Relaxed structures from a DFT study of S substituting for Al at the metastable form of the coincidence interface of IrAl(110) with O-terminated α-quartz SiO2(0001)

They can include metastable forms and reference structures, such as a clean host or a free molecule. Learned potentials proposed many of the starting structures, and made any amorphous part.

A periodic cell (Al63Ir64S), relaxed in r2SCAN:
128
Lattice="11.9744 0 0 0 11.9744 0 0 0 11.9744" pbc="T T T"
Ir 6.004 2.994 0.001
Ir 8.966 2.994 0.001
Ir 0.003 5.99 0.006
Ir 2.992 5.99 0.006
Ir 5.987 5.985 0.003
Ir 8.982 5.986 0.004
Ir -0.001 8.978 0.002
Ir 2.995 8.977 0.002
Ir 5.988 8.977 0.002
Ir 8.98 8.977 0.002
Ir 5.995 11.972 0.002
Ir 8.976 11.972 0.002
S 1.499 1.054 1.498
Al 4.509 1.534 1.5
Al 7.485 1.494 1.5
Al 10.461 1.535 1.501
Al 1.497 4.432 1.5
Al 4.487 4.483 1.5
Al 7.485 4.492 1.5
Al 10.483 4.483 1.5
Al 1.497 7.466 1.5
Al 4.49 7.478 1.5
Al 7.484 7.48 1.5
Al 10.479 7.478 1.5
Al 1.497 10.4 1.5
Al 4.501 10.47 1.5
Al 7.485 10.477 1.5
Al 10.469 10.47 1.5
Ir 3.014 0.017 3.018
Ir 11.954 0.017 3.017
Ir 3.027 3.011 3.029
Ir 6.003 2.994 3
Ir 8.966 2.994 3
Ir 11.943 3.011 3.03
Ir 0.003 5.99 2.994
Ir 2.991 5.99 2.994
Ir 5.987 5.985 2.997
Ir 8.982 5.986 2.997
Ir -0.001 8.977 2.998
Ir 2.995 8.977 2.998
Ir 5.988 8.977 2.998
Ir 8.98 8.977 2.998
Ir 5.994 11.972 2.998
Ir 8.976 11.972 2.998
Al 1.497 1.534 4.511
Al 4.502 1.503 4.505
Al 7.485 1.496 4.496
Al 10.467 1.503 4.504
Al 1.497 4.483 4.489
Al 4.484 4.481 4.487
Al 7.485 4.492 4.495
Al 10.485 4.481 4.487
Al 1.497 7.478 4.493
Al 4.489 7.478 4.492
Al 7.484 7.479 4.493
Al 10.48 7.478 4.492
Al 1.497 10.47 4.503
Al 4.494 10.473 4.497
Al 7.485 10.475 4.494
Al 10.475 10.473 4.497
Ir 2.997 2.994 6.006
Ir 5.99 2.996 5.993
Ir 8.979 2.996 5.994
Ir 11.972 2.994 6.006
Ir 0.001 5.986 5.99
Ir 2.994 5.985 5.99
Ir 5.986 5.985 5.989
Ir 8.983 5.985 5.989
Ir -0.001 8.978 5.991
Ir 2.995 8.977 5.991
Ir 5.988 8.977 5.991
Ir 8.981 8.977 5.991
Ir 2.995 11.972 5.997
Ir 5.991 11.972 5.993
Ir 8.979 11.972 5.993
Ir 11.973 11.972 5.996
Al 1.497 1.494 7.488
Al 4.493 1.496 7.487
Al 7.485 1.497 7.487
Al 10.476 1.496 7.487
Al 1.497 4.492 7.487
Al 4.492 4.492 7.487
Al 7.485 4.494 7.487
Al 10.477 4.492 7.488
Al 1.497 7.48 7.487
Al 4.49 7.479 7.487
Al 7.484 7.478 7.487
Al 10.479 7.479 7.487
Al 1.497 10.477 7.487
Al 4.491 10.475 7.487
Al 7.485 10.472 7.487
Al 10.478 10.475 7.487
Ir 2.997 2.994 8.969
Ir 5.99 2.996 8.981
Ir 8.979 2.996 8.982
Ir 11.973 2.994 8.969
Ir 0.001 5.986 8.985
Ir 2.994 5.985 8.985
Ir 5.986 5.985 8.986
Ir 8.983 5.985 8.986
Ir -0.001 8.978 8.983
Ir 2.995 8.978 8.983
Ir 5.988 8.977 8.983
Ir 8.981 8.977 8.984
Ir -0.001 11.972 8.978
Ir 2.996 11.972 8.978
Ir 5.991 11.972 8.981
Ir 8.979 11.972 8.981
Al 1.498 1.534 10.464
Al 4.502 1.503 10.47
Al 7.485 1.496 10.479
Al 10.467 1.503 10.47
Al 1.497 4.483 10.486
Al 4.484 4.481 10.488
Al 7.485 4.492 10.48
Al 10.486 4.481 10.488
Al 1.497 7.478 10.482
Al 4.489 7.478 10.483
Al 7.485 7.479 10.481
Al 10.48 7.478 10.482
Al 1.498 10.47 10.472
Al 4.495 10.472 10.477
Al 7.485 10.474 10.481
Al 10.475 10.473 10.477
Ir 3.027 3.011 11.947
Ir 11.943 3.011 11.946
Ir 3.017 0.017 11.957
Ir 11.953 0.018 11.958

A periodic cell (Al62Ir63O72SSi30), relaxed in r2SCAN with the first 38 atoms held:
228
Lattice="0 8.4671 0 -14.9678 0 0 -0.5957 -0.9874 24.3808" pbc="T T T"
Al -13.239 5.797 0.033
Ir -11.657 3.868 0.146
Al -4.309 5.951 0.081
Ir -5.744 3.912 0.221
Ir -14.895 3.961 0.208
Ir -8.651 4.042 0.193
Ir -2.749 4.044 0.239
Ir -8.664 8.09 0.151
Ir -14.698 8.233 0.214
Ir -11.919 8.235 0.2
Ir -2.847 8.153 0.22
Ir -5.692 8.268 0.215
Si -12.256 1.557 21.5
Si -9.775 5.786 21.554
Si -14.774 5.717 21.72
Si -7.332 1.705 21.752
Si -2.222 1.683 21.795
Si -4.748 5.97 21.777
O -13.635 0.93 21.986
O -1.036 4.882 22.315
O -11.019 5.281 22.415
O -5.954 1.797 22.627
O -8.52 5.962 22.594
O -3.39 6.124 22.657
O -8.517 1.455 22.835
O -11.308 1.643 22.833
O -3.344 1.231 22.923
O -0.981 1.627 22.895
O -5.862 5.511 22.922
O -13.757 5.891 22.994
Al -14.227 0.885 23.607
Al -2.142 5.131 23.638
Al -4.931 0.855 23.801
Al -7.631 5.021 23.814
Al -10.921 5.033 24.148
Al -10.831 0.613 24.221
Al -1.972 0.691 24.34
Al -7.91 0.736 24.374
Ir -8.784 1.663 2.147
Al -13.243 3.763 2.094
Al -10.248 3.791 2.136
Al -10.274 8.014 2.075
Al -1.269 8.018 2.15
Ir -14.772 1.711 2.205
Ir -11.752 1.671 2.185
Ir -5.778 1.688 2.208
Ir -2.783 1.678 2.192
Al -7.266 3.801 2.171
Al -4.267 3.781 2.193
Al -1.299 3.813 2.231
Ir -14.747 5.904 2.194
Ir -11.771 5.899 2.161
Ir -8.789 5.916 2.178
Ir -5.785 5.914 2.192
Ir -2.766 5.936 2.24
Al -13.283 8.039 2.216
Al -7.264 8.009 2.165
Al -4.276 8.04 2.223
Al -10.291 1.678 4.226
Al -7.276 1.681 4.233
Al -13.277 5.913 4.248
Al -10.274 5.916 4.232
Al -7.292 5.92 4.232
Al -13.263 1.688 4.251
Al -4.275 1.685 4.265
Al -1.29 1.687 4.26
Ir -14.749 3.793 4.32
Ir -11.775 3.8 4.282
Ir -8.78 3.78 4.267
Ir -5.779 3.8 4.293
Ir -2.786 3.802 4.316
Al -4.278 5.924 4.253
Al -1.267 5.925 4.288
Ir -14.766 8.038 4.316
Ir -11.771 8.013 4.283
Ir -8.788 8.036 4.269
Ir -5.783 8.026 4.297
Ir -2.77 8.033 4.322
Ir -8.784 1.677 6.332
Ir -8.773 5.901 6.325
Ir -14.761 1.667 6.394
Ir -11.777 1.672 6.352
Ir -5.778 1.675 6.355
Ir -2.786 1.685 6.378
Al -10.283 3.793 6.396
Al -7.273 3.792 6.379
Al -4.299 3.795 6.416
Al -1.269 3.796 6.432
Ir -14.755 5.923 6.411
Ir -11.79 5.91 6.371
Ir -5.779 5.912 6.355
Ir -2.783 5.909 6.381
Al -10.298 8.027 6.389
Al -7.284 8.031 6.392
Al -4.261 8.035 6.414
Al -13.268 3.802 6.455
Al -13.275 8.026 6.454
Al -1.292 8.036 6.477
Al -7.279 1.671 8.442
Al -10.24 5.929 8.389
Ir -8.795 8.034 8.414
Ir -5.777 8.044 8.436
Al -13.246 1.744 8.504
Al -10.258 1.673 8.451
Al -4.289 1.683 8.524
Al -1.35 1.671 8.549
Ir -14.809 3.793 8.503
Ir -11.702 3.79 8.475
Ir -8.725 3.801 8.465
Ir -5.827 3.805 8.495
Ir -2.815 3.798 8.458
Al -7.279 5.939 8.461
Al -4.291 5.929 8.479
Al -1.316 5.947 8.53
Ir -2.818 8.049 8.502
Ir -14.746 8.065 8.55
Ir -11.786 8.054 8.491
Al -13.314 5.869 8.634
Ir -8.804 1.592 10.476
Ir -5.797 1.649 10.508
Ir -14.695 1.698 10.545
Ir -11.564 5.881 10.454
Ir -8.762 6.01 10.471
Ir -5.817 5.965 10.475
Al -7.287 -0.398 10.626
Ir -11.724 1.681 10.569
Ir -15.033 5.954 10.65
Ir -2.865 6.009 10.556
Ir -2.921 1.575 10.665
Al -10.163 3.8 10.659
Al -4.304 3.875 10.65
Ir -1.347 3.74 10.838
Ir -7.319 3.776 10.879
Ir -13.278 7.768 10.949
Al -10.324 7.947 11.158
Al -1.291 -0.332 11.325
Al -4.422 7.853 11.34
S -13.212 1.143 12.181
Al -7.231 5.776 12.512
Al -9.896 1.63 12.617
Al -4.611 1.629 12.635
Al -12.653 5.755 12.635
Al -1.92 5.267 12.765
Al -1.138 2.27 12.891
O -10.331 -0.059 13.03
O -1.135 0.318 13.101
O -7.54 4.14 13.111
O -4.83 -0.102 13.151
O -13.127 4.207 13.192
O -2.299 3.757 13.701
O -6.902 6.828 13.816
O -9.503 2.55 13.982
O -2.011 6.51 13.97
O -12.034 6.627 13.99
O -14.917 2.496 14.133
O -4.545 2.529 14.072
Si -5.879 -0.556 14.371
Si -8.444 3.678 14.394
Si -11.098 7.838 14.404
Si -13.836 3.616 14.509
Si -1.346 7.872 14.485
Si -3.521 3.524 14.778
O -6.695 0.744 14.878
O -9.234 4.972 14.944
O -11.93 0.601 15.031
O -14.621 4.855 15.213
O -4.294 4.884 15.153
O -2.26 0.41 15.373
O -15.04 7.448 15.422
O -7.426 3.175 15.546
O -9.944 7.424 15.46
O -12.722 3.037 15.555
O -5.003 7.368 15.608
Si -6.948 1.75 16.125
O -2.818 2.91 16.09
Si -9.478 6.032 16.135
Si -12.116 1.696 16.21
Si -14.598 6.093 16.228
Si -4.522 5.999 16.3
Si -2.218 1.491 16.575
O -10.67 1.96 16.891
O -13.132 6.306 16.864
O -8.103 6.275 16.945
O -5.58 1.953 16.961
O -8.11 1.179 17.092
O -0.731 1.72 17.117
O -10.622 5.489 17.137
O -3.143 6.28 17.067
O -13.13 1.138 17.352
O -5.615 5.51 17.382
O -0.641 5.706 17.444
O -3.201 0.984 17.75
Si -9.513 1.392 17.865
Si -12.028 5.729 17.894
Si -7.075 5.693 18.038
Si -14.506 1.396 18.151
Si -4.674 1.464 18.201
Si -2.074 5.796 18.163
O -9.914 -0.044 18.485
O -12.482 4.318 18.536
O -7.546 4.25 18.577
O -5.375 0.195 18.881
O -2.558 4.408 18.855
O -14.909 0.067 18.983
O -9.332 2.432 19.092
O -11.865 6.798 19.092
O -14.374 2.637 19.178
O -4.527 2.669 19.27
O -7.022 6.692 19.317
O -2.005 6.891 19.34
Si -10.849 -0.574 19.694
Si -8.483 3.632 19.735
Si -13.343 3.736 19.771
Si -3.555 3.758 19.946
Si -6.239 -0.551 20
Si -0.994 -0.54 20.038
O -11.637 0.674 20.309
O -9.446 4.755 20.348
O -14.153 4.95 20.452
O -4.518 4.863 20.636
O -7.258 0.469 20.711
O -1.953 0.607 20.66
O -12.413 3.049 20.891
O -7.543 3.078 20.939
O -9.979 7.236 20.874
O -2.669 3.051 21.11
O -5.209 7.363 21.133
O -15.197 7.195 21.242

A periodic cell (Al62Ir63O72SSi30), relaxed in r2SCAN with the first 38 atoms held:
228
Lattice="0 8.4671 0 -14.9678 0 0 -0.5957 -0.9874 24.3808" pbc="T T T"
Al -13.239 5.797 0.033
Ir -11.657 3.868 0.146
Al -4.309 5.951 0.081
Ir -5.744 3.912 0.221
Ir -14.895 3.961 0.208
Ir -8.651 4.042 0.193
Ir -2.749 4.044 0.239
Ir -8.664 8.09 0.151
Ir -14.698 8.233 0.214
Ir -11.919 8.235 0.2
Ir -2.847 8.153 0.22
Ir -5.692 8.268 0.215
Si -12.256 1.557 21.5
Si -9.775 5.786 21.554
Si -14.774 5.717 21.72
Si -7.332 1.705 21.752
Si -2.222 1.683 21.795
Si -4.748 5.97 21.777
O -13.635 0.93 21.986
O -1.036 4.882 22.315
O -11.019 5.281 22.415
O -5.954 1.797 22.627
O -8.52 5.962 22.594
O -3.39 6.124 22.657
O -8.517 1.455 22.835
O -11.308 1.643 22.833
O -3.344 1.231 22.923
O -0.981 1.627 22.895
O -5.862 5.511 22.922
O -13.757 5.891 22.994
Al -14.227 0.885 23.607
Al -2.142 5.131 23.638
Al -4.931 0.855 23.801
Al -7.631 5.021 23.814
Al -10.921 5.033 24.148
Al -10.831 0.613 24.221
Al -1.972 0.691 24.34
Al -7.91 0.736 24.374
Al -13.239 3.761 2.092
Al -10.242 3.788 2.137
Al -10.269 8.012 2.077
Al -1.269 8.019 2.15
Ir -14.769 1.71 2.202
Ir -11.744 1.669 2.188
Ir -8.778 1.66 2.155
Ir -5.779 1.686 2.214
Ir -2.785 1.677 2.193
Al -7.264 3.799 2.175
Al -4.27 3.779 2.196
Al -1.298 3.812 2.228
Ir -14.745 5.906 2.188
Ir -11.765 5.899 2.159
Ir -8.783 5.914 2.183
Ir -5.784 5.912 2.197
Ir -2.768 5.935 2.239
Al -13.278 8.04 2.216
Al -7.262 8.007 2.169
Al -4.278 8.039 2.225
Al -10.285 1.673 4.235
Al -7.273 1.676 4.248
Al -13.27 5.913 4.242
Al -10.264 5.913 4.234
Al -7.287 5.915 4.247
Al -13.256 1.686 4.253
Al -4.273 1.682 4.272
Al -1.286 1.686 4.257
Ir -14.743 3.792 4.307
Ir -11.766 3.798 4.284
Ir -8.774 3.775 4.281
Ir -5.78 3.796 4.306
Ir -2.784 3.8 4.313
Al -4.28 5.921 4.26
Al -1.265 5.924 4.279
Ir -14.761 8.041 4.31
Ir -11.765 8.01 4.283
Ir -8.781 8.031 4.278
Ir -5.78 8.022 4.306
Ir -2.769 8.032 4.322
Ir -8.771 5.9 6.344
Ir -14.755 1.672 6.394
Ir -11.768 1.652 6.366
Ir -8.782 1.661 6.351
Ir -5.77 1.671 6.369
Ir -2.777 1.685 6.382
Al -13.266 3.796 6.429
Al -10.267 3.784 6.4
Al -7.278 3.786 6.416
Al -4.281 3.792 6.42
Al -1.263 3.795 6.416
Ir -14.752 5.918 6.386
Ir -11.772 5.917 6.366
Ir -5.773 5.904 6.372
Ir -2.776 5.906 6.378
Al -10.287 8.023 6.394
Al -7.278 8.022 6.412
Al -4.261 8.032 6.423
Al -13.265 8.025 6.451
Al -1.288 8.036 6.463
Al -7.262 1.665 8.449
Ir -11.748 3.797 8.408
Al -10.254 5.891 8.425
Ir -8.808 8.024 8.438
Al -13.25 1.702 8.512
Al -10.291 1.69 8.491
Al -4.264 1.674 8.536
Ir -14.788 3.817 8.492
Ir -8.715 3.781 8.477
Ir -5.784 3.806 8.501
Ir -2.778 3.798 8.464
Al -7.287 5.922 8.488
Al -4.255 5.931 8.496
Al -1.297 5.941 8.526
Ir -14.747 8.027 8.52
Ir -11.758 8.017 8.548
Ir -5.774 8.031 8.461
Ir -2.804 8.046 8.489
Al -1.316 1.674 8.555
Al -13.292 5.897 8.566
Ir -14.755 1.62 10.498
Ir -8.797 1.645 10.47
Ir -5.775 1.636 10.514
Ir -11.722 1.875 10.546
Ir -11.677 5.737 10.48
Ir -8.805 5.969 10.483
Ir -5.793 5.956 10.483
Al -7.35 -0.401 10.625
Ir -14.841 5.98 10.607
Ir -2.785 6.042 10.569
Ir -2.882 1.574 10.681
Al -4.204 3.87 10.651
Ir -13.215 -0.422 10.838
Ir -7.239 3.763 10.825
Ir -1.294 3.772 10.9
Al -10.54 7.952 11.107
Al -13.63 3.763 11.249
Al -1.226 -0.373 11.349
Al -4.415 7.856 11.328
S -10.859 3.804 11.441
Al -7.194 5.777 12.506
Al -4.561 1.62 12.633
Al -12.994 6.104 12.564
Al -9.723 1.546 12.659
Al -1.965 5.236 12.803
Al -1.144 2.21 12.861
O -10.414 -0.069 12.995
O -13.321 4.327 13.022
O -4.819 -0.107 13.148
O -1.119 0.288 13.125
O -7.601 4.147 13.054
O -2.299 3.733 13.758
O -6.89 6.814 13.832
O -14.85 2.467 14.043
O -2.019 6.49 14.003
O -12.22 6.698 13.978
O -9.37 2.411 14.067
O -4.564 2.521 14.073
Si -5.87 -0.553 14.368
Si -13.851 3.634 14.446
Si -8.41 3.653 14.388
Si -11.192 7.85 14.372
Si -1.365 7.86 14.506
Si -3.549 3.51 14.799
O -6.694 0.741 14.876
O -9.264 4.907 14.942
O -11.957 0.644 15.009
O -14.6 4.87 15.167
O -4.319 4.878 15.157
O -2.275 0.413 15.38
O -12.648 3.112 15.406
O -15.06 7.444 15.448
O -10.036 7.359 15.392
O -7.333 3.219 15.518
O -4.988 7.378 15.606
Si -6.937 1.77 16.107
O -2.879 2.896 16.13
Si -9.517 6 16.101
Si -12.117 1.768 16.155
Si -14.608 6.082 16.227
Si -4.537 6 16.299
Si -2.254 1.483 16.592
O -10.688 2.007 16.871
O -13.147 6.297 16.867
O -8.145 6.279 16.911
O -8.135 1.229 17.049
O -5.581 1.941 16.968
O -0.766 1.745 17.118
O -10.643 5.465 17.125
O -3.155 6.262 17.07
O -13.168 1.261 17.284
O -5.647 5.536 17.372
O -0.656 5.646 17.416
O -3.215 0.95 17.771
Si -9.531 1.421 17.84
Si -12.036 5.723 17.895
Si -7.114 5.707 18.014
Si -14.526 1.433 18.135
Si -4.686 1.452 18.213
Si -2.078 5.783 18.157
O -9.935 -0.021 18.453
O -12.496 4.312 18.53
O -7.572 4.261 18.557
O -5.401 0.191 18.886
O -2.562 4.407 18.867
O -14.891 0.085 18.96
O -9.347 2.44 19.082
O -11.862 6.803 19.078
O -14.399 2.652 19.186
O -4.53 2.662 19.273
O -7.066 6.704 19.296
O -1.974 6.901 19.308
Si -10.844 -0.567 19.68
Si -8.489 3.632 19.728
Si -13.35 3.737 19.775
Si -6.266 -0.561 19.998
Si -0.973 -0.529 20.023
Si -3.562 3.753 19.951
O -11.636 0.672 20.308
O -9.449 4.747 20.355
O -14.15 4.955 20.452
O -4.524 4.859 20.639
O -7.273 0.46 20.721
O -1.935 0.614 20.653
O -12.415 3.046 20.884
O -7.538 3.068 20.919
O -9.971 7.23 20.851
O -2.673 3.05 21.113
O -5.226 7.35 21.119
O -15.185 7.195 21.225

A periodic cell (Al62Ir63O72SSi30), relaxed in r2SCAN with the first 38 atoms held:
228
Lattice="0 8.4671 0 -14.9678 0 0 -0.5957 -0.9874 24.3808" pbc="T T T"
Al -13.239 5.797 0.033
Ir -11.657 3.868 0.146
Al -4.309 5.951 0.081
Ir -5.744 3.912 0.221
Ir -14.895 3.961 0.208
Ir -8.651 4.042 0.193
Ir -2.749 4.044 0.239
Ir -8.664 8.09 0.151
Ir -14.698 8.233 0.214
Ir -11.919 8.235 0.2
Ir -2.847 8.153 0.22
Ir -5.692 8.268 0.215
Si -12.256 1.557 21.5
Si -9.775 5.786 21.554
Si -14.774 5.717 21.72
Si -7.332 1.705 21.752
Si -2.222 1.683 21.795
Si -4.748 5.97 21.777
O -13.635 0.93 21.986
O -1.036 4.882 22.315
O -11.019 5.281 22.415
O -5.954 1.797 22.627
O -8.52 5.962 22.594
O -3.39 6.124 22.657
O -8.517 1.455 22.835
O -11.308 1.643 22.833
O -3.344 1.231 22.923
O -0.981 1.627 22.895
O -5.862 5.511 22.922
O -13.757 5.891 22.994
Al -14.227 0.885 23.607
Al -2.142 5.131 23.638
Al -4.931 0.855 23.801
Al -7.631 5.021 23.814
Al -10.921 5.033 24.148
Al -10.831 0.613 24.221
Al -1.972 0.691 24.34
Al -7.91 0.736 24.374
Al -13.236 3.756 2.087
Al -10.233 3.782 2.134
Al -10.26 8.005 2.079
Al -1.272 8.011 2.148
Ir -14.768 1.705 2.193
Ir -11.736 1.663 2.178
Ir -8.77 1.652 2.156
Ir -5.775 1.678 2.22
Ir -2.787 1.67 2.192
Al -7.258 3.791 2.178
Al -4.269 3.771 2.198
Al -1.301 3.806 2.226
Ir -14.745 5.901 2.183
Ir -11.756 5.895 2.154
Ir -8.772 5.908 2.187
Ir -5.778 5.905 2.207
Ir -2.771 5.929 2.243
Al -13.273 8.033 2.213
Al -7.257 7.999 2.175
Al -4.28 8.031 2.231
Al -13.249 1.677 4.232
Al -10.271 1.663 4.228
Al -1.283 1.676 4.244
Al -13.263 5.904 4.227
Al -10.249 5.904 4.235
Al -7.265 1.663 4.253
Al -4.271 1.668 4.277
Ir -14.74 3.784 4.293
Ir -11.756 3.789 4.264
Ir -8.763 3.766 4.279
Ir -5.768 3.784 4.316
Ir -2.783 3.789 4.315
Al -7.278 5.903 4.259
Al -4.276 5.91 4.276
Al -1.267 5.915 4.275
Ir -14.759 8.031 4.297
Ir -11.751 8.002 4.276
Ir -8.768 8.018 4.294
Ir -5.776 8.006 4.328
Ir -2.77 8.02 4.329
Ir -11.76 1.655 6.332
Ir -11.763 5.895 6.34
Ir -5.764 1.648 6.377
Ir -14.748 1.658 6.37
Ir -8.769 1.662 6.354
Ir -2.762 1.669 6.371
Al -13.255 3.784 6.398
Al -10.261 3.772 6.392
Al -7.249 3.768 6.411
Al -4.282 3.776 6.447
Al -1.252 3.783 6.403
Ir -14.746 5.908 6.369
Ir -8.749 5.872 6.363
Ir -5.773 5.885 6.405
Ir -2.77 5.888 6.388
Al -13.262 8.013 6.418
Al -10.26 8.009 6.409
Al -7.27 8.006 6.466
Al -4.263 8.01 6.463
Al -1.276 8.019 6.457
Ir -11.738 3.779 8.426
Al -10.27 5.896 8.404
Al -7.271 1.598 8.472
Al -4.2 1.648 8.492
Al -13.241 1.69 8.469
Al -10.331 1.653 8.462
Al -1.269 1.652 8.535
Ir -8.718 3.734 8.483
Ir -5.791 3.722 8.526
Ir -14.759 3.799 8.463
Ir -2.738 3.778 8.467
Al -13.286 5.881 8.523
Al -7.267 5.937 8.534
Al -4.251 5.9 8.509
Al -1.261 5.923 8.536
Ir -14.72 8.014 8.52
Ir -11.794 8.013 8.461
Ir -8.822 8.024 8.466
Ir -5.725 8.018 8.523
Ir -2.756 8.023 8.495
Ir -11.725 5.793 10.448
Ir -8.841 1.479 10.516
Ir -14.692 1.665 10.486
Ir -5.725 1.662 10.519
Ir -5.774 5.809 10.502
Ir -8.855 5.983 10.456
Ir -11.747 1.762 10.581
Al -10.161 3.799 10.607
Al -4.122 3.834 10.641
Ir -14.772 5.936 10.608
Ir -2.757 6.052 10.561
Ir -2.804 1.547 10.654
Ir -13.217 -0.432 10.858
Ir -1.219 3.791 10.879
Ir -7.408 3.797 11.013
Al -13.292 3.737 11.215
Al -4.551 7.82 11.232
Al -10.46 7.881 11.218
Al -1.127 -0.375 11.329
S -7.289 1.78 12.114
Al -7.312 6.033 12.444
Al -4.32 1.556 12.617
Al -10.322 1.693 12.618
Al -12.865 6.074 12.588
Al -1.049 2.212 12.823
Al -1.914 5.267 12.787
O -13.136 4.289 13.022
O -10.401 -0.054 13.074
O -4.792 -0.112 13.109
O -1.035 0.3 13.11
O -7.738 4.448 13.127
O -2.245 3.774 13.739
O -9.67 2.707 13.825
O -6.963 7.003 13.792
O -14.792 2.507 14.027
O -4.484 2.521 14.007
O -1.984 6.522 13.984
O -12.211 6.718 14.043
Si -8.604 3.787 14.35
Si -11.205 -0.579 14.434
Si -5.847 -0.489 14.353
Si -13.789 3.671 14.427
Si -1.333 -0.577 14.491
Si -3.506 3.534 14.757
O -6.6 0.807 14.935
O -11.986 0.725 14.976
O -9.407 5.006 15.02
O -14.547 4.949 15.068
O -4.319 4.874 15.122
O -2.271 0.452 15.327
O -7.556 3.186 15.434
O -12.652 3.171 15.474
O -15.058 7.485 15.476
O -10.098 7.46 15.531
O -4.977 7.364 15.561
Si -7.001 1.829 16.108
O -2.857 2.93 16.102
Si -12.139 1.801 16.176
Si -14.602 6.097 16.202
Si -9.56 6.086 16.196
Si -4.542 5.992 16.267
Si -2.286 1.496 16.565
O -10.704 2.005 16.884
O -13.16 6.303 16.889
O -8.146 6.324 16.938
O -8.165 1.211 17.046
O -5.682 2.109 17.008
O -3.171 6.251 17.058
O -0.815 1.716 17.155
O -13.195 1.268 17.284
O -10.64 5.53 17.253
O -5.664 5.529 17.332
O -0.671 5.604 17.352
O -3.318 0.964 17.681
Si -9.55 1.407 17.851
Si -12.073 5.744 17.948
Si -7.111 5.712 18.014
Si -14.549 1.43 18.145
Si -2.075 5.773 18.128
Si -4.753 1.509 18.186
O -9.964 -0.036 18.455
O -12.515 4.313 18.543
O -7.589 4.265 18.542
O -5.468 0.238 18.851
O -2.553 4.41 18.865
O -14.872 0.082 18.981
O -9.349 2.428 19.088
O -11.936 6.824 19.138
O -14.422 2.654 19.19
O -4.518 2.666 19.287
O -7.036 6.685 19.311
O -1.948 6.904 19.266
Si -10.866 -0.569 19.692
Si -8.491 3.629 19.722
Si -13.369 3.732 19.783
Si -6.26 -0.553 19.994
Si -0.974 -0.531 20.022
Si -3.55 3.758 19.954
O -11.625 0.694 20.307
O -9.448 4.742 20.359
O -14.164 4.959 20.447
O -1.943 0.61 20.649
O -4.517 4.859 20.642
O -7.275 0.443 20.741
O -9.977 7.227 20.85
O -12.433 3.049 20.894
O -7.532 3.061 20.905
O -2.661 3.054 21.115
O -5.199 7.355 21.098
O -15.201 7.193 21.233
